Relaxed structures: F-43m NdPdBi(110) on P63mc BeO(11-20)

2 cells of NdPdBi(110) on 3 of BeO(11-20), with [1-10] along [1-100]; the film is strained by −3.1% and −3.6% in the plane and +3.4% along its normal. The learned potential PET-MAD placed the film on the substrate, for up to three pairs of terminations. DFT then relaxed up to 6 Å on each side of the interface, with the rest of the substrate held and the rest of the film rigid, and the same atoms of each slab alone.

The interface (72 Be, 20 Bi, 20 Nd, 72 O and 20 Pd atoms), relaxed in r2SCAN+rVV10:
204
Lattice="0 4.657 0 -13.0987 0 0 0 0 53.76" pbc="T T F"
O -10.342 0.756 7.048
O -5.976 0.756 7.048
O -1.61 0.756 7.048
O -12.526 3.904 7.049
O -8.159 3.904 7.049
O -3.793 3.904 7.049
Be -8.84 0.61 7.229
Be -4.474 0.61 7.229
Be -0.107 0.61 7.229
Be -11.024 4.052 7.229
Be -6.658 4.052 7.229
Be -2.291 4.052 7.229
O -12.561 1.551 8.344
Be -10.913 1.57 8.312
O -8.194 1.551 8.344
Be -6.546 1.57 8.312
O -3.828 1.551 8.344
Be -2.18 1.57 8.312
Be -13.096 3.09 8.312
O -10.378 3.108 8.343
Be -8.73 3.09 8.312
O -6.012 3.108 8.343
Be -4.364 3.09 8.312
O -1.646 3.108 8.343
O -10.383 0.781 9.702
Be -8.737 0.772 9.717
O -6.017 0.781 9.702
Be -4.371 0.772 9.717
O -1.651 0.781 9.702
Be -0.004 0.772 9.717
O -12.566 3.877 9.702
Be -10.92 3.886 9.718
O -8.2 3.877 9.702
Be -6.554 3.886 9.718
O -3.833 3.877 9.702
Be -2.188 3.886 9.718
O -12.566 1.552 11.039
Be -10.916 1.552 11.039
O -8.2 1.552 11.039
Be -6.549 1.552 11.039
O -3.833 1.552 11.039
Be -2.183 1.552 11.039
O -10.383 3.105 11.039
Be -8.733 3.105 11.039
O -6.016 3.105 11.039
Be -4.366 3.105 11.039
O -1.65 3.105 11.039
Be 0 3.105 11.039
O -10.383 0.776 12.384
Be -8.733 0.776 12.384
O -6.016 0.776 12.384
Be -4.366 0.776 12.384
O -1.65 0.776 12.384
Be 0 0.776 12.384
O -12.566 3.881 12.384
Be -10.916 3.881 12.384
O -8.2 3.881 12.384
Be -6.549 3.881 12.384
O -3.833 3.881 12.384
Be -2.183 3.881 12.384
O -12.566 1.552 13.728
Be -10.916 1.552 13.728
O -8.2 1.552 13.728
Be -6.549 1.552 13.728
O -3.833 1.552 13.728
Be -2.183 1.552 13.728
O -10.383 3.105 13.728
Be -8.733 3.105 13.728
O -6.016 3.105 13.728
Be -4.366 3.105 13.728
O -1.65 3.105 13.728
Be 0 3.105 13.728
O -10.383 0.776 15.072
Be -8.733 0.776 15.072
O -6.016 0.776 15.072
Be -4.366 0.776 15.072
O -1.65 0.776 15.072
Be 0 0.776 15.072
O -12.566 3.881 15.072
Be -10.916 3.881 15.072
O -8.2 3.881 15.072
Be -6.549 3.881 15.072
O -3.833 3.881 15.072
Be -2.183 3.881 15.072
O -12.566 1.552 16.417
Be -10.916 1.552 16.417
O -8.2 1.552 16.417
Be -6.549 1.552 16.417
O -3.833 1.552 16.417
Be -2.183 1.552 16.417
O -10.383 3.105 16.417
Be -8.733 3.105 16.417
O -6.016 3.105 16.417
Be -4.366 3.105 16.417
O -1.65 3.105 16.417
Be 0 3.105 16.417
O -10.384 0.791 17.758
Be -8.729 0.794 17.758
O -6.012 0.78 17.767
Be -4.366 0.763 17.763
O -1.652 0.757 17.758
Be -0.005 0.77 17.767
O -12.561 3.877 17.767
Be -10.915 3.894 17.763
O -8.201 3.899 17.758
Be -6.555 3.887 17.767
O -3.835 3.866 17.758
Be -2.18 3.863 17.757
O -12.568 1.54 19.113
O -3.837 1.511 19.123
Be -2.175 1.508 19.115
Be -10.922 1.587 19.069
O -8.197 1.595 19.065
Be -6.558 1.568 19.103
O -10.387 3.147 19.123
Be -8.724 3.148 19.116
O -6.019 3.116 19.113
Be -4.374 3.07 19.068
O -1.647 3.062 19.065
Be -0.009 3.089 19.103
O -10.374 0.85 20.443
O -3.825 3.806 20.443
Be -4.376 0.686 20.478
O -1.651 0.675 20.463
Be -0.011 0.732 20.508
O -6.019 0.793 20.496
Be -8.718 0.87 20.459
Be -2.168 3.787 20.458
O -12.568 3.863 20.495
Be -6.56 3.924 20.508
Be -10.926 3.97 20.478
O -8.201 3.982 20.463
Be -10.984 1.841 21.501
Be -4.435 2.815 21.501
O -8.204 1.752 21.645
O -1.655 2.904 21.644
Be -6.687 1.728 21.69
Be -0.137 2.929 21.69
O -3.839 1.428 21.823
Be -2.248 1.488 21.75
O -12.451 1.561 21.768
O -5.901 3.095 21.769
O -10.388 3.228 21.823
Be -8.797 3.169 21.751
Nd -4.56 0.132 24.062
Nd -11.109 4.519 24.062
Bi -1.359 0.005 24.161
Bi -7.908 4.646 24.161
Pd -12.777 2.274 24.312
Pd -6.228 2.377 24.314
Pd -3.026 0.039 26.595
Bi -11.144 2.282 26.603
Nd -7.848 2.285 26.619
Bi -4.594 2.368 26.604
Nd -1.299 2.365 26.619
Pd -9.576 4.611 26.595
Pd -12.82 2.323 29.082
Pd -6.271 2.323 29.082
Nd -11.146 4.654 29.079
Bi -7.918 4.653 29.08
Nd -4.596 4.654 29.079
Bi -1.369 4.653 29.08
Bi -11.193 2.324 31.563
Nd -7.871 2.325 31.562
Bi -4.643 2.324 31.563
Nd -1.322 2.325 31.562
Pd -9.545 4.652 31.565
Pd -2.996 4.652 31.565
Pd -12.82 2.323 34.049
Pd -6.271 2.323 34.049
Nd -11.146 4.654 34.046
Bi -7.918 4.653 34.047
Nd -4.596 4.654 34.046
Bi -1.369 4.653 34.047
Bi -11.193 2.324 36.53
Nd -7.871 2.325 36.529
Bi -4.643 2.324 36.53
Nd -1.322 2.325 36.529
Pd -9.545 4.652 36.532
Pd -2.996 4.652 36.532
Pd -12.82 2.323 39.016
Pd -6.271 2.323 39.016
Nd -11.146 4.654 39.013
Bi -7.918 4.653 39.014
Nd -4.596 4.654 39.013
Bi -1.369 4.653 39.014
Bi -11.193 2.324 41.497
Nd -7.871 2.325 41.496
Bi -4.643 2.324 41.497
Nd -1.322 2.325 41.496
Pd -9.545 4.652 41.499
Pd -2.996 4.652 41.499
Pd -12.832 2.322 44.034
Pd -6.283 2.322 44.034
Nd -11.142 4.654 44.03
Bi -7.89 4.652 43.989
Nd -4.592 4.654 44.03
Bi -1.34 4.652 43.989
Pd -9.552 4.653 46.303
Pd -3.003 4.653 46.303
Nd -7.869 2.33 46.529
Nd -1.319 2.33 46.529
Bi -11.202 2.325 46.613
Bi -4.653 2.325 46.613

The strained slab of F-43m NdPdBi(110) alone (20 Bi, 20 Nd and 20 Pd atoms), relaxed in r2SCAN+rVV10:
60
Lattice="0 4.657 0 -13.0987 0 0 0 0 35.84" pbc="T T F"
Bi -8.084 4.648 6.599
Bi -1.535 4.647 6.599
Nd -11.297 4.647 6.83
Nd -4.748 4.649 6.83
Pd -12.97 2.318 6.955
Pd -6.42 2.321 6.955
Nd -7.978 2.319 9.224
Nd -1.429 2.32 9.224
Pd -9.69 4.648 9.221
Pd -3.14 4.648 9.221
Bi -11.28 2.319 9.253
Bi -4.73 2.32 9.253
Pd -12.936 2.318 11.713
Pd -6.387 2.318 11.713
Nd -11.262 4.649 11.71
Bi -8.034 4.647 11.711
Nd -4.713 4.649 11.71
Bi -1.485 4.647 11.711
Bi -11.309 2.319 14.194
Nd -7.987 2.32 14.194
Bi -4.76 2.319 14.194
Nd -1.438 2.32 14.194
Pd -9.662 4.647 14.197
Pd -3.112 4.647 14.197
Pd -12.936 2.318 16.68
Pd -6.387 2.318 16.68
Nd -11.262 4.649 16.677
Bi -8.034 4.647 16.678
Nd -4.713 4.649 16.677
Bi -1.485 4.647 16.678
Bi -11.309 2.319 19.162
Nd -7.987 2.32 19.161
Bi -4.76 2.319 19.162
Nd -1.438 2.32 19.161
Pd -9.662 4.647 19.164
Pd -3.112 4.647 19.164
Pd -12.936 2.318 21.647
Pd -6.387 2.318 21.647
Nd -11.262 4.649 21.644
Bi -8.034 4.647 21.645
Nd -4.713 4.649 21.644
Bi -1.485 4.647 21.645
Bi -11.309 2.319 24.129
Nd -7.987 2.32 24.128
Bi -4.76 2.319 24.129
Nd -1.438 2.32 24.128
Pd -9.662 4.647 24.131
Pd -3.112 4.647 24.131
Bi -8.006 4.647 26.621
Bi -1.457 4.647 26.621
Pd -12.949 2.317 26.666
Pd -6.4 2.317 26.666
Nd -11.258 4.648 26.661
Nd -4.709 4.648 26.661
Pd -9.669 4.648 28.935
Pd -3.119 4.648 28.935
Bi -11.318 2.32 29.244
Nd -7.985 2.325 29.161
Bi -4.769 2.32 29.244
Nd -1.436 2.325 29.161
